Relaxed surfaces of BaHfAl2O6 (C2/c)

Miller indices refer to the conventional cell with roughly a = 5.7 Å, b = 9.8 Å, c = 20.5 Å, beta = 100.4°. A slab's termination, or an adsorbate's site, needn't be the most stable one. Unless it was free, the lattice is the bulk crystal's, which may come from another functional.

A (001) slab with F added as an adsorbate (8 Al, 4 Ba, 1 F, 4 Hf and 24 O atoms, net moment 1 μB), relaxed in r2SCAN with the first 31 atoms held:
41
Lattice="5.6673 0 0 -2.8298 4.9103 0 0 0 33.6511" pbc="T T F"
Ba 4.257 0.834 6.797
O 1.364 0.841 6.955
O 0.029 3.352 6.952
O 2.889 3.217 7.148
Al 1.389 2.466 7.61
Al -1.382 4.138 7.644
O 4.53 0.351 9.336
O 1.096 2.382 9.336
O -1.17 4.344 9.377
Hf 0.459 0.793 10.527
Hf 0.539 4.012 10.533
O 2.238 0.451 11.656
O 0.048 2.398 11.724
O 2.226 4.383 11.75
Al 2.304 0.791 13.351
Al 2.306 4.126 13.484
O 2.379 2.437 13.94
O 0.897 0.043 14.126
O 0.853 4.903 14.129
Ba -0.512 2.447 14.408
Ba 2.318 0.678 16.743
O 0.909 3.081 17.025
O 3.79 3.131 17.022
O 5.094 0.688 17.211
Al 2.337 3.909 17.667
Al -0.499 2.333 17.8
O 1.758 0.727 19.427
O 2.417 3.652 19.401
O -0.432 2.673 19.495
Hf 1.347 2.331 20.625
Hf -1.563 4.023 20.618
O 0.151 3.679 21.71
O 2.93 2.837 21.803
O 0.888 0.754 21.936
O 4.746 0.407 23.287
Al 0.628 4.096 23.322
Al 0.725 0.888 23.824
O 0.951 2.6 24.153
O -0.655 4.882 24.19
Ba 3.558 2.514 24.571
F -0.042 0.465 25.445

A (001) slab with F added as an adsorbate (8 Al, 4 Ba, 1 F, 4 Hf and 24 O atoms, net moment 1 μB), relaxed in r2SCAN with the first 31 atoms held:
41
Lattice="5.6673 0 0 -2.8298 4.9103 0 0 0 33.6511" pbc="T T F"
Ba 4.257 0.834 6.797
O 1.364 0.841 6.955
O 0.029 3.352 6.952
O 2.889 3.217 7.148
Al 1.389 2.466 7.61
Al -1.382 4.138 7.644
O 4.53 0.351 9.336
O 1.096 2.382 9.336
O -1.17 4.344 9.377
Hf 0.459 0.793 10.527
Hf 0.539 4.012 10.533
O 2.238 0.451 11.656
O 0.048 2.398 11.724
O 2.226 4.383 11.75
Al 2.304 0.791 13.351
Al 2.306 4.126 13.484
O 2.379 2.437 13.94
O 0.897 0.043 14.126
O 0.853 4.903 14.129
Ba -0.512 2.447 14.408
Ba 2.318 0.678 16.743
O 0.909 3.081 17.025
O 3.79 3.131 17.022
O 5.094 0.688 17.211
Al 2.337 3.909 17.667
Al -0.499 2.333 17.8
O 1.758 0.727 19.427
O 2.417 3.652 19.401
O -0.432 2.673 19.495
Hf 1.347 2.331 20.625
Hf -1.563 4.023 20.618
O 0.737 0.739 21.774
O 2.902 2.826 21.8
O 0.04 3.539 21.911
O 4.036 0.02 23.257
Al 0.069 0.509 23.358
Al -0.014 3.742 23.828
O 0.022 2.027 24.196
O -1.612 4.396 24.176
Ba 2.83 2.09 24.576
F 0.762 4.172 25.443

A (001) slab with F added as an adsorbate (8 Al, 4 Ba, 1 F, 4 Hf and 24 O atoms, net moment 1 μB), relaxed in r2SCAN with the first 31 atoms held:
41
Lattice="5.6673 0 0 -2.8298 4.9103 0 0 0 33.6511" pbc="T T F"
Ba 4.257 0.834 6.797
O 1.364 0.841 6.955
O 0.029 3.352 6.952
O 2.889 3.217 7.148
Al 1.389 2.466 7.61
Al -1.382 4.138 7.644
O 4.53 0.351 9.336
O 1.096 2.382 9.336
O -1.17 4.344 9.377
Hf 0.459 0.793 10.527
Hf 0.539 4.012 10.533
O 2.238 0.451 11.656
O 0.048 2.398 11.724
O 2.226 4.383 11.75
Al 2.304 0.791 13.351
Al 2.306 4.126 13.484
O 2.379 2.437 13.94
O 0.897 0.043 14.126
O 0.853 4.903 14.129
Ba -0.512 2.447 14.408
Ba 2.318 0.678 16.743
O 0.909 3.081 17.025
O 3.79 3.131 17.022
O 5.094 0.688 17.211
Al 2.337 3.909 17.667
Al -0.499 2.333 17.8
O 1.758 0.727 19.427
O 2.417 3.652 19.401
O -0.432 2.673 19.495
Hf 1.347 2.331 20.625
Hf -1.563 4.023 20.618
O 0.726 0.752 21.818
O 2.927 2.803 21.828
O 0.133 3.686 21.77
Al 0.472 0.724 23.536
Al 0.282 3.885 23.49
O 4.52 0.03 23.719
O 0.473 2.319 24.226
O -1.081 4.68 24.227
Ba 3.181 2.372 24.727
F 1.937 4.626 25.754

A (001) slab with F added as an adsorbate (8 Al, 4 Ba, 1 F, 4 Hf and 24 O atoms, net moment 1 μB), relaxed in r2SCAN with the first 31 atoms held:
41
Lattice="5.6673 0 0 -2.8298 4.9103 0 0 0 33.6511" pbc="T T F"
Ba 4.257 0.834 6.797
O 1.364 0.841 6.955
O 0.029 3.352 6.952
O 2.889 3.217 7.148
Al 1.389 2.466 7.61
Al -1.382 4.138 7.644
O 4.53 0.351 9.336
O 1.096 2.382 9.336
O -1.17 4.344 9.377
Hf 0.459 0.793 10.527
Hf 0.539 4.012 10.533
O 2.238 0.451 11.656
O 0.048 2.398 11.724
O 2.226 4.383 11.75
Al 2.304 0.791 13.351
Al 2.306 4.126 13.484
O 2.379 2.437 13.94
O 0.897 0.043 14.126
O 0.853 4.903 14.129
Ba -0.512 2.447 14.408
Ba 2.318 0.678 16.743
O 0.909 3.081 17.025
O 3.79 3.131 17.022
O 5.094 0.688 17.211
Al 2.337 3.909 17.667
Al -0.499 2.333 17.8
O 1.758 0.727 19.427
O 2.417 3.652 19.401
O -0.432 2.673 19.495
Hf 1.347 2.331 20.625
Hf -1.563 4.023 20.618
O 0.751 0.735 21.806
O 2.921 2.825 21.838
O 0.138 3.65 21.762
Al 0.463 0.634 23.549
Al 0.347 3.838 23.514
O 1.778 4.766 23.9
O 0.45 2.242 24.214
O -1.029 4.649 24.213
Ba 3.241 2.24 25.115
F 2.456 3.69 26.708

A (001) slab (8 Al, 4 Ba, 4 Hf and 24 O atoms), relaxed in r2SCAN with the first 31 atoms held:
40
Lattice="5.6673 0 0 -2.8298 4.9103 0 0 0 33.6511" pbc="T T F"
Ba 4.257 0.834 6.797
O 1.364 0.841 6.955
O 0.029 3.352 6.952
O 2.889 3.217 7.148
Al 1.389 2.466 7.61
Al -1.382 4.138 7.644
O 4.53 0.351 9.336
O 1.096 2.382 9.336
O -1.17 4.344 9.377
Hf 0.459 0.793 10.527
Hf 0.539 4.012 10.533
O 2.238 0.451 11.656
O 0.048 2.398 11.724
O 2.226 4.383 11.75
Al 2.304 0.791 13.351
Al 2.306 4.126 13.484
O 2.379 2.437 13.94
O 0.897 0.043 14.126
O 0.853 4.903 14.129
Ba -0.512 2.447 14.408
Ba 2.318 0.678 16.743
O 0.909 3.081 17.025
O 3.79 3.131 17.022
O 5.094 0.688 17.211
Al 2.337 3.909 17.667
Al -0.499 2.333 17.8
O 1.758 0.727 19.427
O 2.417 3.652 19.401
O -0.432 2.673 19.495
Hf 1.347 2.331 20.625
Hf -1.563 4.023 20.618
O 0.711 0.742 21.816
O 2.943 2.774 21.816
O 0.145 3.691 21.774
Al 0.417 0.66 23.541
Al 0.359 3.898 23.507
O 1.757 4.815 24.003
O 0.44 2.284 24.197
O -1.05 4.686 24.199
Ba 3.217 2.292 24.353
